Relaxed point defects in BaLa2Te4 (Pnma)

Each is one defect in a periodic cell, named by the atoms that it adds and removes. Nearby atoms may have rearranged, and its site needn't be the most stable one. Unless it was free, the lattice is the bulk crystal's, which may come from another functional.

Te in place of one Ba atom (Ba7La16Te33, charge +1, atomic moments summing to 0.6 μB), relaxed in r2SCAN:
56
Lattice="0 -9.4987 0 -13.3667 0 0 0 0 -16.917" pbc="T T T"
Te -11.305 -1.239 -16.851
Te -11.299 -5.91 -16.848
Te -7.368 -5.787 -15.586
Te -7.383 -1.312 -15.56
La -5.041 -8.306 -15.419
La -0.712 -5.965 -15.116
La -4.976 -3.549 -15.076
La -0.712 -1.158 -15.119
Ba -9.906 -3.568 -14.238
Te -8.152 -8.287 -14.143
Te -3.581 -6.009 -13.704
Te -3.576 -1.101 -13.697
Te -13.32 -8.311 -13.217
Te -13.327 -3.559 -13.233
Te -6.604 -3.56 -12.132
Te -6.499 -8.306 -11.945
Te -10.316 -5.937 -11.683
Te -10.313 -1.19 -11.679
Ba -2.958 -8.313 -11.132
Ba -3.155 -3.574 -11.06
La -11.922 -8.316 -10.244
La -11.945 -3.565 -10.158
La -7.63 -5.822 -10.144
La -7.629 -1.296 -10.143
Te -0.806 -5.905 -9.919
Te -0.807 -1.217 -9.92
Te -4.701 -5.974 -8.64
Te -4.701 -1.166 -8.636
Te -8.776 -8.314 -8.287
Te -8.818 -3.566 -8.196
Te -12.616 -8.318 -7.072
Te -12.633 -3.568 -7.009
La -1.47 -5.958 -6.778
La -1.47 -1.173 -6.776
La -5.933 -8.323 -6.626
La -5.883 -3.574 -6.634
Ba -10.334 -5.937 -5.831
Ba -10.334 -1.184 -5.833
Te -3.113 -8.313 -5.251
Te -3.084 -3.564 -5.246
Te -6.82 -5.911 -4.735
Te -6.82 -1.232 -4.734
Te -0.164 -5.982 -3.709
Te -0.163 -1.166 -3.711
Te -9.832 -8.323 -3.312
Te -9.82 -3.566 -3.292
Ba -3.632 -5.931 -2.687
Ba -3.632 -1.188 -2.689
La -12.638 -3.573 -1.859
La -12.597 -8.321 -1.804
La -8.324 -5.972 -1.783
La -8.323 -1.166 -1.765
Te -6.016 -8.322 -1.507
Te -6.116 -3.581 -1.205
Te -2.101 -8.306 -0.185
Te -2.127 -3.56 -0.134

Te in place of one Ba atom (Ba7La16Te33, charge -1, atomic moments summing to 0.6 μB), relaxed in r2SCAN:
56
Lattice="0 -9.4987 0 -13.3667 0 0 0 0 -16.917" pbc="T T T"
Te -7.465 -5.915 -15.406
Te -7.499 -1.246 -15.4
Te -11.488 -7.747 -15.166
La -0.795 -5.916 -15.194
La -5.264 -3.571 -15.249
La -0.721 -1.203 -15.224
La -5.404 -8.343 -15.126
Ba -9.769 -3.585 -14.138
Te -3.55 -1.186 -13.76
Te -3.584 -5.976 -13.732
Te -13.282 -3.572 -13.261
Te -0.016 -8.42 -13.066
Te -6.55 -3.58 -12.099
Te -6.564 -8.333 -12.024
Te -10.331 -5.942 -11.558
Te -10.315 -1.234 -11.56
Ba -3.112 -3.585 -11.18
Ba -3.236 -8.331 -11.061
La -7.501 -5.939 -10.227
La -7.5 -1.225 -10.221
La -11.821 -8.333 -10.111
La -11.943 -3.586 -10.126
Te -0.814 -5.97 -9.902
Te -0.801 -1.15 -9.946
Te -4.615 -5.934 -8.577
Te -4.593 -1.244 -8.581
Te -8.703 -8.327 -8.238
Te -8.661 -3.586 -8.183
Te -12.508 -8.324 -7
Te -12.53 -3.561 -6.946
La -1.377 -5.959 -6.752
La -1.39 -1.176 -6.778
La -5.844 -8.348 -6.658
La -5.81 -3.588 -6.594
Ba -10.166 -5.965 -5.742
Ba -10.159 -1.174 -5.737
Te -3.031 -8.319 -5.291
Te -2.948 -3.562 -5.197
Te -6.679 -5.987 -4.727
Te -6.707 -1.197 -4.72
Te -0.032 -6.145 -3.707
Te -0.048 -0.937 -3.741
Te -9.708 -3.6 -3.22
Te -9.654 -8.328 -3.125
Ba -3.507 -5.988 -2.677
Ba -3.525 -1.14 -2.684
La -12.731 -3.497 -2.18
La -8.013 -5.942 -1.632
La -8.09 -1.232 -1.604
La -12.391 -8.296 -1.549
Te -5.803 -3.568 -1.497
Te -5.853 -8.35 -1.4
Te -2.032 -8.31 -0.199
Te -2.015 -3.567 -0.232
Te -11.11 -5.514 -0.131
Te -11.311 -1.538 -0.017

Te in place of one Ba atom (Ba7La16Te33, charge -3, atomic moments summing to 0.6 μB), loosely relaxed in r2SCAN:
56
Lattice="0 -9.4987 0 -13.3667 0 0 0 0 -16.917" pbc="T T T"
Te -11.613 -5.551 -16.681
Te -11.504 -1.466 -16.708
Te -9.182 -8.248 -16.385
Te -7.643 -5.567 -15.448
La -5.096 -3.594 -15.378
Te -7.571 -1.683 -15.42
La -6.189 -8.371 -15.054
La -0.946 -5.982 -15.115
La -0.914 -1.139 -15.128
Ba -10.1 -3.572 -14.114
Te -3.862 -6.101 -13.865
Te -3.829 -1.082 -13.875
Te -0.138 -8.315 -13.162
Te -0.197 -3.556 -13.151
Te -6.671 -3.574 -12.048
Te -6.718 -8.312 -11.908
Te -10.428 -5.899 -11.473
Te -10.427 -1.243 -11.475
Ba -3.259 -8.337 -11.22
Ba -3.28 -3.583 -11.24
La -12.081 -8.323 -10.27
La -7.588 -5.892 -10.131
La -12.15 -3.568 -10.14
La -7.583 -1.239 -10.142
Te -0.977 -5.94 -9.851
Te -0.977 -1.187 -9.842
Te -4.654 -5.925 -8.601
Te -4.655 -1.222 -8.61
Te -8.667 -8.316 -8.164
Te -8.625 -3.562 -8.075
Te -12.455 -8.306 -7.068
Te -12.495 -3.567 -6.95
La -5.801 -8.33 -6.662
La -1.301 -5.964 -6.664
La -1.291 -1.155 -6.653
La -5.737 -3.567 -6.581
Ba -10.131 -5.91 -5.75
Ba -10.13 -1.199 -5.75
Te -2.977 -8.31 -5.249
Te -2.882 -3.557 -5.172
Te -6.602 -5.963 -4.732
Te -6.609 -1.177 -4.711
Te -13.26 -6.123 -3.679
Te -13.259 -0.956 -3.671
Te -9.542 -8.314 -3.401
Te -9.647 -3.556 -3.15
Ba -3.379 -5.974 -2.618
Ba -3.387 -1.147 -2.616
La -12.613 -3.539 -1.992
La -7.989 -6.023 -1.676
Te -5.767 -3.573 -1.584
La -8.004 -1.1 -1.612
La -12.031 -8.262 -1.441
Te -5.625 -8.317 -1.34
Te -1.726 -8.308 -0.311
Te -2.074 -3.55 -0.186

Te in place of one La atom (Ba8La15Te33, charge +1), relaxed in r2SCAN:
56
Lattice="0 -9.4987 0 -13.3667 0 0 0 0 -16.917" pbc="T T T"
Te -11.292 -6.032 -16.88
Te -11.286 -1.106 -16.876
Te -7.566 -5.909 -15.401
Te -7.566 -1.212 -15.399
La -5.405 -8.318 -15.165
La -0.792 -5.959 -15.207
La -5.306 -3.562 -15.212
La -0.785 -1.155 -15.21
Ba -9.886 -8.321 -14.212
Ba -9.857 -3.571 -14.163
Te -3.631 -5.966 -13.823
Te -3.63 -1.164 -13.822
Te -13.315 -8.305 -13.253
Te -13.303 -3.553 -13.291
Te -6.64 -8.306 -12.104
Te -6.608 -3.559 -12.12
Te -10.325 -5.931 -11.589
Te -10.328 -1.198 -11.591
Ba -3.167 -8.324 -11.2
Ba -3.158 -3.572 -11.214
La -11.981 -8.312 -10.167
La -7.485 -5.92 -10.204
La -7.487 -1.194 -10.205
La -11.997 -3.564 -10.148
Te -0.843 -5.933 -9.96
Te -0.845 -1.191 -9.957
Te -4.603 -5.916 -8.575
Te -4.612 -1.216 -8.575
Te -8.71 -8.306 -8.258
Te -8.683 -3.557 -8.221
Te -12.572 -8.314 -7.017
Te -12.603 -3.572 -6.953
La -1.471 -5.972 -6.831
La -1.455 -1.153 -6.823
La -5.845 -8.318 -6.639
La -5.827 -3.569 -6.55
Ba -10.187 -5.917 -5.839
Ba -10.189 -1.197 -5.839
Te -3.019 -8.311 -5.236
Te -2.939 -3.561 -5.163
Te -6.767 -5.987 -4.706
Te -6.767 -1.148 -4.709
Te -13.356 -6.036 -3.673
Te -13.364 -1.092 -3.665
Te -9.83 -8.313 -3.221
Te -9.709 -3.562 -3.228
Ba -3.555 -5.954 -2.632
Ba -3.557 -1.157 -2.629
Te -12.527 -8.307 -2.059
La -12.455 -3.563 -1.725
La -8.153 -5.913 -1.632
La -8.145 -1.214 -1.632
Te -5.933 -8.312 -1.409
Te -5.894 -3.568 -1.436
Te -1.905 -8.306 -0.364
Te -2 -3.555 -0.222

Te in place of one La atom (Ba8La15Te33, charge -1), loosely relaxed in r2SCAN:
56
Lattice="0 -9.4987 0 -13.3667 0 0 0 0 -16.917" pbc="T T T"
Te -11.177 -5.911 -16.651
Te -11.166 -1.24 -16.648
La -5.172 -8.312 -15.255
Te -7.406 -5.931 -15.349
Te -7.406 -1.186 -15.349
La -0.764 -5.989 -15.223
La -5.212 -3.562 -15.177
La -0.762 -1.122 -15.229
Ba -9.805 -8.318 -14.243
Ba -9.821 -3.573 -14.223
Te -3.566 -5.927 -13.704
Te -3.564 -1.198 -13.71
Te -13.28 -8.307 -13.257
Te -13.329 -3.552 -13.301
Te -6.59 -8.305 -12.095
Te -6.59 -3.555 -12.078
Te -10.304 -5.954 -11.615
Te -10.308 -1.173 -11.616
Ba -3.176 -8.323 -11.155
Ba -3.161 -3.57 -11.151
La -12.014 -3.565 -10.285
La -11.994 -8.31 -10.202
La -7.489 -5.936 -10.202
La -7.49 -1.173 -10.201
Te -0.86 -5.944 -9.963
Te -0.858 -1.176 -9.963
Te -4.639 -5.937 -8.551
Te -4.636 -1.194 -8.554
Te -8.711 -8.304 -8.222
Te -8.742 -3.556 -8.248
Te -12.569 -3.565 -7.163
Te -12.606 -8.315 -7.073
La -1.454 -5.908 -6.808
La -1.453 -1.219 -6.806
La -5.849 -8.32 -6.573
La -5.948 -3.569 -6.576
Ba -10.274 -5.916 -5.779
Ba -10.277 -1.194 -5.776
Te -3.112 -3.558 -5.265
Te -2.966 -8.311 -5.186
Te -6.81 -5.974 -4.686
Te -6.809 -1.161 -4.689
Te -0.061 -5.515 -3.784
Te -0.067 -1.627 -3.776
Te -9.842 -8.316 -3.166
Te -9.673 -3.565 -3.192
Te -12.656 -8.313 -3.085
Ba -3.53 -5.934 -2.621
Ba -3.526 -1.179 -2.617
La -12.365 -3.57 -1.571
Te -6.017 -8.314 -1.479
La -8.177 -5.897 -1.531
La -8.173 -1.232 -1.531
Te -5.885 -3.569 -1.406
Te -2.027 -3.554 -0.172
Te -2.268 -8.304 -0.104

Te in place of one La atom (Ba8La15Te33, charge -3), relaxed in r2SCAN:
56
Lattice="0 -9.4987 0 -13.3667 0 0 0 0 -16.917" pbc="T T T"
Te -11.118 -1.35 -16.691
Te -11.244 -5.877 -16.607
Te -2.396 -7.692 -16.505
La -0.78 -0.883 -15.569
Te -7.43 -5.906 -15.42
Te -7.395 -1.196 -15.419
La -5.152 -3.548 -15.256
La -5.273 -8.273 -15.189
La -0.583 -5.698 -14.879
Ba -9.856 -8.325 -14.355
Ba -9.799 -3.529 -14.276
Te -3.52 -1.157 -13.807
Te -3.575 -5.829 -13.586
Te -13.255 -8.33 -13.245
Te -13.288 -3.167 -13.235
Te -6.599 -8.306 -12.123
Te -6.588 -3.507 -12.149
Te -10.331 -5.913 -11.707
Te -10.275 -1.122 -11.646
Ba -3.131 -8.293 -11.192
Ba -3.138 -3.48 -11.15
La -7.505 -5.902 -10.289
La -11.969 -3.503 -10.266
La -11.938 -8.269 -10.201
La -7.488 -1.169 -10.231
Te -0.81 -5.89 -9.944
Te -0.817 -1.112 -9.928
Te -4.669 -5.96 -8.691
Te -4.627 -1.199 -8.656
Te -8.711 -8.277 -8.293
Te -8.739 -3.557 -8.318
Te -12.459 -3.537 -7.11
Te -12.487 -8.359 -7.04
La -1.379 -1.235 -6.781
La -5.848 -8.324 -6.683
La -1.272 -5.952 -6.702
La -5.91 -3.615 -6.704
Ba -10.21 -1.156 -5.659
Ba -10.25 -5.995 -5.634
Te -2.998 -8.353 -5.358
Te -3.075 -3.654 -5.415
Te -6.722 -5.979 -4.784
Te -6.742 -1.222 -4.814
Te -13.34 -1.447 -3.86
Te -13.337 -5.82 -3.815
Te -9.648 -3.616 -3.182
Te -9.823 -8.356 -3.034
Ba -3.616 -1.388 -2.868
Ba -3.292 -6.087 -2.637
Te -0.96 -9.128 -1.716
La -8.1 -6.066 -1.67
La -12.464 -3.652 -1.737
La -8.159 -1.19 -1.639
Te -5.813 -8.411 -1.473
Te -5.844 -3.676 -1.468
Te -2.004 -3.567 -0.147

Te in place of one La atom (Ba8La15Te33, charge -2, atomic moments summing to 0.6 μB), loosely relaxed in r2SCAN:
56
Lattice="0 -9.4987 0 -13.3667 0 0 0 0 -16.917" pbc="T T T"
Te -11.127 -1.344 -16.695
Te -2.359 -7.735 -16.586
Te -11.256 -5.896 -16.597
La -0.737 -0.854 -15.52
Te -7.428 -5.902 -15.433
Te -7.401 -1.184 -15.424
La -5.165 -3.528 -15.265
La -5.267 -8.269 -15.206
La -0.598 -5.698 -14.875
Ba -9.829 -8.319 -14.324
Ba -9.79 -3.53 -14.265
Te -3.508 -1.145 -13.823
Te -3.582 -5.839 -13.632
Te -13.243 -8.31 -13.22
Te -13.283 -3.165 -13.235
Te -6.594 -8.305 -12.126
Te -6.574 -3.52 -12.15
Te -10.329 -5.906 -11.68
Te -10.275 -1.126 -11.628
Ba -3.126 -8.298 -11.21
Ba -3.128 -3.487 -11.178
La -7.492 -5.907 -10.282
La -11.924 -8.275 -10.164
La -11.957 -3.505 -10.226
La -7.476 -1.178 -10.239
Te -0.803 -5.893 -9.957
Te -0.808 -1.122 -9.927
Te -4.643 -5.967 -8.673
Te -4.611 -1.213 -8.647
Te -8.718 -8.288 -8.293
Te -8.739 -3.562 -8.305
Te -12.523 -8.371 -7.006
Te -12.503 -3.591 -7.047
La -1.346 -5.985 -6.76
La -1.415 -1.25 -6.806
La -5.86 -8.338 -6.684
La -5.898 -3.616 -6.69
Ba -10.23 -6.026 -5.652
Ba -10.193 -1.164 -5.67
Te -3.013 -8.359 -5.359
Te -3.062 -3.661 -5.373
Te -6.718 -5.986 -4.776
Te -6.732 -1.229 -4.798
Te -0.003 -1.495 -3.841
Te -0.032 -5.927 -3.727
Te -9.667 -3.629 -3.197
Te -9.842 -8.361 -3.042
Ba -3.598 -1.327 -2.842
Ba -3.431 -6.032 -2.672
Te -0.803 -8.919 -1.921
La -8.113 -6.068 -1.676
La -12.425 -3.666 -1.662
La -8.166 -1.191 -1.651
Te -5.825 -8.406 -1.476
Te -5.859 -3.648 -1.476
Te -1.989 -3.491 -0.165

Ba in place of one Te atom (Ba9La16Te31, charge +2, atomic moments summing to 0.8 μB), loosely relaxed in r2SCAN:
56
Lattice="0 -9.4987 0 -13.3667 0 0 0 0 -16.917" pbc="T T T"
Te -11.34 -5.921 -16.851
Te -11.342 -1.23 -16.864
Te -7.49 -5.937 -15.441
Te -7.488 -1.183 -15.442
La -5.262 -8.312 -15.184
La -5.277 -3.563 -15.201
La -0.815 -1.229 -15.151
La -0.805 -5.888 -15.144
Ba -9.82 -8.322 -14.376
Ba -9.875 -3.571 -14.39
Te -3.61 -5.943 -13.708
Te -3.612 -1.187 -13.702
Te -13.263 -8.313 -13.334
Te -0.007 -3.553 -13.133
Te -6.595 -8.314 -12.109
Te -6.569 -3.556 -12.118
Te -10.275 -5.832 -11.799
Te -10.276 -1.297 -11.801
Ba -3.072 -8.318 -11.108
Ba -3.086 -3.58 -11.134
La -11.733 -8.312 -10.566
La -7.523 -5.93 -10.298
La -7.527 -1.188 -10.285
La -11.918 -3.559 -10.106
Te -0.576 -6.168 -9.675
Te -0.571 -0.941 -9.644
Te -4.671 -5.897 -8.667
Te -4.671 -1.229 -8.673
Te -8.744 -3.564 -8.309
Te -9.102 -8.307 -8.24
Te -12.532 -3.575 -6.956
La -1.8 -5.516 -6.81
La -1.834 -1.636 -6.814
La -5.846 -8.314 -6.71
La -5.887 -3.564 -6.652
Ba -12.89 -8.297 -6.458
Ba -10.005 -5.732 -5.741
Ba -10.019 -1.368 -5.745
Te -2.937 -8.332 -5.486
Te -3.287 -3.57 -4.869
Te -6.685 -5.98 -4.765
Te -6.68 -1.149 -4.758
Te -0.033 -6.014 -3.883
Te -0.042 -1.125 -3.888
Te -9.742 -8.311 -3.321
Te -9.679 -3.563 -3.133
Ba -3.527 -6.032 -2.603
Ba -3.524 -1.084 -2.608
La -12.593 -3.574 -1.952
La -12.529 -8.32 -1.833
La -8.076 -5.954 -1.675
La -8.072 -1.176 -1.676
Te -5.883 -8.319 -1.427
Te -5.869 -3.573 -1.435
Te -2.002 -8.305 -0.158
Te -2.007 -3.558 -0.215

Ba in place of one Te atom (Ba9La16Te31, charge +4), loosely relaxed in r2SCAN:
56
Lattice="0 -9.4987 0 -13.3667 0 0 0 0 -16.917" pbc="T T T"
Te -11.347 -5.9 -16.912
Te -11.345 -1.23 -16.908
Te -7.501 -5.941 -15.417
Te -7.498 -1.181 -15.418
La -5.274 -8.315 -15.175
La -0.806 -5.882 -15.156
La -5.302 -3.567 -15.206
La -0.809 -1.235 -15.158
Ba -9.837 -8.325 -14.398
Ba -9.895 -3.566 -14.417
Te -3.61 -5.948 -13.73
Te -3.611 -1.195 -13.729
Te -13.284 -8.31 -13.338
Te -0.025 -3.558 -13.111
Te -6.56 -8.311 -12.058
Te -6.568 -3.556 -12.112
Te -10.287 -5.815 -11.818
Te -10.285 -1.317 -11.806
Ba -3.098 -3.584 -11.22
Ba -3.031 -8.333 -11.139
La -11.719 -8.309 -10.619
La -7.543 -5.913 -10.329
La -7.54 -1.198 -10.313
La -11.918 -3.572 -10.096
Te -0.558 -6.236 -9.546
Te -0.502 -0.889 -9.502
Te -4.667 -5.867 -8.64
Te -4.637 -1.268 -8.64
Te -8.795 -3.564 -8.313
Te -9.167 -8.307 -8.199
Te -12.663 -3.643 -6.95
La -1.936 -5.609 -6.769
La -5.893 -8.326 -6.719
La -1.856 -1.546 -6.745
La -5.985 -3.556 -6.646
Ba -12.651 -8.23 -6.49
Ba -9.935 -5.71 -5.703
Ba -9.987 -1.413 -5.715
Te -2.925 -8.326 -5.472
Te -3.306 -3.559 -4.941
Te -6.64 -6.001 -4.747
Te -6.663 -1.128 -4.74
Te -0.045 -6.043 -3.952
Te -13.348 -1.072 -4.015
Te -9.745 -8.309 -3.364
Te -9.647 -3.562 -3.131
Ba -3.529 -6.015 -2.532
Ba -3.534 -1.099 -2.541
La -12.575 -3.562 -1.991
La -12.511 -8.313 -1.837
La -8.079 -5.963 -1.641
La -8.083 -1.161 -1.642
Te -5.883 -8.317 -1.421
Te -5.875 -3.565 -1.444
Te -1.967 -3.556 -0.271
Te -1.977 -8.309 -0.182

Ba in place of one Te atom (Ba9La16Te31, charge +3, atomic moments summing to 0.4 μB), loosely relaxed in r2SCAN:
56
Lattice="0 -9.4987 0 -13.3667 0 0 0 0 -16.917" pbc="T T T"
Te -11.346 -5.909 -16.884
Te -11.345 -1.232 -16.89
Te -7.499 -5.942 -15.43
Te -7.496 -1.18 -15.43
La -5.269 -8.314 -15.175
La -5.293 -3.565 -15.198
La -0.816 -1.232 -15.151
La -0.813 -5.881 -15.146
Ba -9.827 -8.324 -14.376
Ba -9.883 -3.566 -14.398
Te -3.612 -5.944 -13.715
Te -3.612 -1.193 -13.712
Te -13.269 -8.31 -13.334
Te -0.02 -3.555 -13.116
Te -6.581 -8.312 -12.083
Te -6.575 -3.554 -12.126
Te -10.284 -5.818 -11.811
Te -10.282 -1.308 -11.801
Ba -3.054 -8.325 -11.126
Ba -3.101 -3.583 -11.15
La -11.714 -8.307 -10.588
La -7.535 -5.916 -10.317
La -7.535 -1.194 -10.306
La -11.917 -3.562 -10.098
Te -0.54 -6.211 -9.587
Te -0.524 -0.907 -9.576
Te -4.686 -5.898 -8.664
Te -4.677 -1.239 -8.669
Te -8.752 -3.561 -8.309
Te -9.138 -8.308 -8.221
Te -12.535 -3.588 -6.942
La -1.887 -5.45 -6.827
La -1.856 -1.686 -6.827
La -5.844 -8.323 -6.704
La -5.911 -3.565 -6.652
Ba -12.854 -8.298 -6.432
Ba -9.962 -5.728 -5.731
Ba -9.973 -1.399 -5.725
Te -2.901 -8.316 -5.543
Te -6.661 -5.993 -4.757
Te -3.316 -3.559 -4.842
Te -6.668 -1.143 -4.749
Te -0.011 -1.107 -3.952
Te -0.032 -6.029 -3.937
Te -9.748 -8.314 -3.34
Te -9.667 -3.567 -3.138
Ba -3.544 -6.027 -2.568
Ba -3.536 -1.08 -2.577
La -12.584 -3.572 -1.968
La -12.516 -8.317 -1.827
La -8.076 -5.955 -1.661
La -8.077 -1.175 -1.659
Te -5.892 -8.32 -1.419
Te -5.874 -3.567 -1.43
Te -1.987 -3.556 -0.254
Te -1.987 -8.304 -0.177

Ba in place of one Te atom (Ba9La16Te31, charge +1, atomic moments summing to 0.5 μB), loosely relaxed in r2SCAN:
56
Lattice="0 -9.4987 0 -13.3667 0 0 0 0 -16.917" pbc="T T T"
Te -11.346 -1.232 -16.858
Te -11.344 -5.923 -16.845
Te -7.496 -5.929 -15.451
Te -7.494 -1.19 -15.448
La -5.269 -8.312 -15.179
La -5.27 -3.561 -15.182
La -0.82 -1.225 -15.151
La -0.81 -5.89 -15.141
Ba -9.814 -8.324 -14.357
Ba -9.875 -3.57 -14.373
Te -3.613 -5.947 -13.702
Te -3.612 -1.181 -13.698
Te -13.257 -8.311 -13.331
Te -0.005 -3.552 -13.141
Te -6.627 -8.306 -12.139
Te -6.567 -3.553 -12.109
Te -10.272 -5.836 -11.789
Te -10.274 -1.293 -11.788
Ba -3.098 -8.318 -11.097
Ba -3.1 -3.581 -11.081
La -11.732 -8.309 -10.539
La -7.518 -5.935 -10.271
La -7.516 -1.17 -10.26
La -11.931 -3.561 -10.099
Te -0.587 -6.169 -9.695
Te -0.581 -0.947 -9.674
Te -4.669 -5.946 -8.686
Te -4.673 -1.199 -8.691
Te -8.721 -3.56 -8.309
Te -9.1 -8.298 -8.234
Te -12.547 -3.559 -6.961
La -1.812 -5.523 -6.824
La -1.842 -1.624 -6.845
La -5.845 -8.32 -6.717
La -5.784 -3.568 -6.688
Ba -12.927 -8.307 -6.468
Ba -9.998 -5.74 -5.761
Ba -10.015 -1.366 -5.755
Te -2.948 -8.33 -5.475
Te -6.684 -5.968 -4.775
Te -3.237 -3.565 -4.832
Te -6.683 -1.176 -4.768
Te -0.025 -6.023 -3.876
Te -0.038 -1.124 -3.877
Te -9.737 -8.314 -3.311
Te -9.688 -3.562 -3.133
Ba -3.536 -6.038 -2.624
Ba -3.523 -1.068 -2.629
La -12.606 -3.579 -1.959
La -12.529 -8.322 -1.838
La -8.071 -5.948 -1.691
La -8.068 -1.181 -1.687
Te -5.886 -8.319 -1.42
Te -5.857 -3.571 -1.421
Te -2.005 -8.3 -0.166
Te -2.013 -3.562 -0.205

La in place of one Te atom (Ba8La17Te31, charge +1, atomic moments summing to 1.6 μB), loosely relaxed in r2SCAN:
56
Lattice="0 -9.4987 0 -13.3667 0 0 0 0 -16.917" pbc="T T T"
Te -11.296 -5.954 -16.679
Te -11.293 -1.169 -16.68
Te -7.491 -5.928 -15.498
Te -7.498 -1.181 -15.497
La -5.278 -8.31 -15.271
La -5.266 -3.555 -15.264
La -0.834 -5.936 -15.06
La -0.844 -1.184 -15.065
Ba -9.81 -8.32 -14.216
Ba -9.807 -3.574 -14.213
Te -3.669 -5.939 -13.717
Te -3.671 -1.18 -13.715
Te -13.274 -8.315 -13.183
Te -13.3 -3.557 -13.185
Te -6.607 -8.307 -12.185
Te -6.61 -3.553 -12.18
Te -10.31 -5.946 -11.627
Te -10.31 -1.201 -11.628
Ba -3.111 -8.325 -11.161
Ba -3.107 -3.577 -11.171
La -7.461 -5.942 -10.309
La -7.46 -1.166 -10.303
La -11.86 -8.326 -10.127
La -11.934 -3.578 -10.135
Te -0.736 -6.007 -9.902
Te -0.727 -1.135 -9.896
Te -4.623 -5.922 -8.66
Te -4.606 -1.212 -8.661
Te -8.663 -3.553 -8.354
Te -8.763 -8.314 -8.278
Te -12.51 -3.608 -6.973
La -1.639 -5.671 -6.89
La -1.587 -1.456 -6.869
La -5.78 -8.318 -6.707
La -5.841 -3.557 -6.675
Ba -9.915 -5.792 -5.914
Ba -9.987 -1.332 -5.899
Te -2.877 -8.317 -5.356
La -12.954 -8.263 -5.331
Te -3.155 -3.553 -5.092
Te -6.671 -5.965 -4.776
Te -6.7 -1.156 -4.781
Te -0.109 -1.31 -3.609
Te -0.157 -5.809 -3.549
Te -9.944 -8.294 -3.413
Te -9.767 -3.564 -3.204
Ba -3.579 -5.946 -2.635
Ba -3.558 -1.155 -2.639
La -8.147 -5.929 -1.722
La -8.149 -1.186 -1.724
La -12.608 -8.311 -1.62
La -12.522 -3.549 -1.629
Te -5.964 -8.314 -1.515
Te -5.937 -3.555 -1.491
Te -2.137 -8.306 -0.121
Te -2.085 -3.557 -0.111

La in place of one Te atom (Ba8La17Te31, charge +3, atomic moments summing to 0.8 μB), loosely relaxed in r2SCAN:
56
Lattice="0 -9.4987 0 -13.3667 0 0 0 0 -16.917" pbc="T T T"
Te -11.291 -5.935 -16.693
Te -11.284 -1.185 -16.686
Te -7.501 -5.929 -15.502
Te -7.501 -1.181 -15.502
La -5.288 -8.309 -15.266
La -5.283 -3.558 -15.262
La -0.858 -5.909 -15.032
La -0.868 -1.211 -15.032
Ba -9.767 -8.316 -14.195
Ba -9.78 -3.568 -14.195
Te -3.685 -5.943 -13.728
Te -3.687 -1.181 -13.717
Te -13.259 -8.315 -13.214
Te -13.288 -3.557 -13.17
Te -6.603 -8.302 -12.174
Te -6.61 -3.558 -12.176
Te -10.307 -5.927 -11.644
Te -10.301 -1.203 -11.641
Ba -3.117 -8.321 -11.164
Ba -3.111 -3.571 -11.209
La -7.473 -5.937 -10.321
La -7.461 -1.17 -10.321
La -11.886 -8.317 -10.241
La -11.914 -3.568 -10.128
Te -0.728 -5.992 -9.913
Te -0.72 -1.137 -9.883
Te -4.626 -5.915 -8.655
Te -4.605 -1.211 -8.646
Te -8.663 -3.55 -8.355
Te -8.866 -8.311 -8.244
La -1.685 -5.693 -6.951
Te -12.55 -3.624 -6.958
La -1.606 -1.458 -6.902
La -5.813 -8.318 -6.714
La -5.848 -3.556 -6.676
Ba -9.894 -5.741 -5.909
Ba -9.966 -1.375 -5.907
Te -2.808 -8.319 -5.418
La -12.883 -8.27 -5.224
Te -3.132 -3.563 -5.129
Te -6.668 -5.976 -4.77
Te -6.695 -1.144 -4.772
Te -0.119 -1.274 -3.604
Te -0.164 -5.844 -3.547
Te -10.002 -8.295 -3.444
Te -9.772 -3.562 -3.199
Ba -3.595 -5.946 -2.62
Ba -3.582 -1.162 -2.637
La -8.128 -5.927 -1.719
La -8.128 -1.196 -1.719
La -12.511 -3.552 -1.61
Te -5.959 -8.316 -1.518
Te -5.933 -3.56 -1.501
La -12.554 -8.317 -1.448
Te -2.106 -8.313 -0.121
Te -2.059 -3.552 -0.14

La in place of one Te atom (Ba8La17Te31, charge +5), loosely relaxed in r2SCAN:
56
Lattice="0 -9.4987 0 -13.3667 0 0 0 0 -16.917" pbc="T T T"
Te -11.3 -1.18 -16.682
Te -11.299 -5.943 -16.586
Te -7.475 -1.218 -15.652
Te -7.492 -5.953 -15.622
La -5.293 -8.345 -15.414
La -5.276 -3.593 -15.399
La -0.954 -1.238 -15.103
La -0.848 -5.896 -14.922
Ba -9.698 -8.383 -14.325
Ba -9.725 -3.51 -14.337
Te -3.734 -5.984 -13.808
Te -3.74 -1.21 -13.781
Te -13.312 -8.441 -13.205
Te -13.328 -3.432 -13.101
Te -6.617 -8.369 -12.31
Te -6.619 -3.563 -12.296
Te -10.165 -5.887 -11.903
Te -10.326 -1.232 -11.686
Ba -3.201 -3.644 -11.357
Ba -3.164 -8.317 -11.333
La -11.681 -8.158 -10.52
La -7.375 -5.979 -10.448
La -7.438 -1.202 -10.417
La -11.737 -3.716 -10.29
Te -0.724 -5.952 -10.177
Te -4.39 -1.268 -8.775
Te -4.555 -5.985 -8.748
Te -8.697 -3.626 -8.475
Te -8.701 -8.3 -8.426
Te -12.872 -8.787 -7.699
La -1.633 -5.909 -7.184
Te -12.727 -3.57 -7.24
La -5.845 -8.369 -6.783
La -5.888 -3.631 -6.764
La -1.778 -1.508 -6.779
Ba -10.083 -1.337 -6.107
Ba -10.042 -5.837 -6.019
Te -2.935 -8.332 -5.323
Te -3.135 -3.783 -5.261
Te -6.76 -6.031 -4.9
Te -6.764 -1.217 -4.928
La -13.075 -8.362 -4.754
Te -0.265 -1.517 -3.576
Te -0.178 -5.737 -3.505
Te -10.1 -8.367 -3.447
Te -9.854 -3.591 -3.324
Ba -3.652 -1.248 -2.654
Ba -3.607 -5.991 -2.605
La -8.17 -1.245 -1.856
La -8.145 -5.95 -1.836
Te -5.999 -8.364 -1.659
Te -5.966 -3.605 -1.635
La -12.472 -3.585 -1.521
La -12.559 -8.259 -1.29
Te -2.127 -8.303 -0.126
Te -2.084 -3.625 -0.116
